Relaxed crystal structures

YCo2Al (Pmma), relaxed in r2SCAN:
{"group": "Pmma", "cell": {"a": 4.895, "b": 3.965, "c": 6.904}, "sites": [["Y", "2f", 0.25, 0.5, 0.6889], ["Co", "2f", 0.25, 0.5, 0.0981], ["Co", "2a", 0, 0, 0], ["Al", "2e", 0.25, 0, 0.3335]]}

YCo3Ga2 (Cmmm), relaxed in r2SCAN:
{"group": "Cmmm", "cell": {"a": 5.276, "b": 8.56, "c": 4.013}, "sites": [["Y", "2a", 0, 0, 0], ["Co", "4i", 0, 0.3514, 0], ["Co", "2c", 0.5, 0, 0.5], ["Ga", "4f", 0.25, 0.25, 0.5]]}

YCo3Al2 (P6222), relaxed in r2SCAN:
{"group": "P6_222", "cell": {"a": 5.142, "c": 11.91}, "sites": [["Y", "3b", 0, 0, 0.5], ["Co", "6j", 0.3275, 0.655, 0.5], ["Co", "3c", 0.5, 0, 0], ["Al", "6f", 0.5, 0, 0.3351]]}

ThFeCoAl (Pmma), relaxed in r2SCAN:
{"group": "Pmma", "cell": {"a": 5.096, "b": 4.031, "c": 7.052}, "sites": [["Th", "2f", 0.25, 0.5, 0.6947], ["Co", "2f", 0.25, 0.5, 0.0871], ["Fe", "2a", 0, 0, 0], ["Al", "2e", 0.25, 0, 0.3175]]}

YThFeCo3Al2 (Pmma), relaxed in r2SCAN:
{"group": "Pmma", "cell": {"a": 5.028, "b": 3.993, "c": 13.966}, "sites": [["Y", "2f", 0.25, 0.5, 0.8466], ["Th", "2f", 0.25, 0.5, 0.3459], ["Co", "2a", 0, 0, 0], ["Co", "2f", 0.25, 0.5, 0.0455], ["Fe", "2c", 0, 0, 0.5], ["Co", "2f", 0.25, 0.5, 0.5456], ["Al", "2e", 0.25, 0, 0.1597], ["Al", "2e", 0.25, 0, 0.6638]]}

ThMgCo2 (Pmma), relaxed in r2SCAN:
{"group": "Pmma", "cell": {"a": 5.178, "b": 3.979, "c": 7.415}, "sites": [["Th", "2f", 0.25, 0.5, 0.7184], ["Co", "2f", 0.25, 0.5, 0.0736], ["Co", "2a", 0, 0, 0], ["Mg", "2e", 0.25, 0, 0.3419]]}
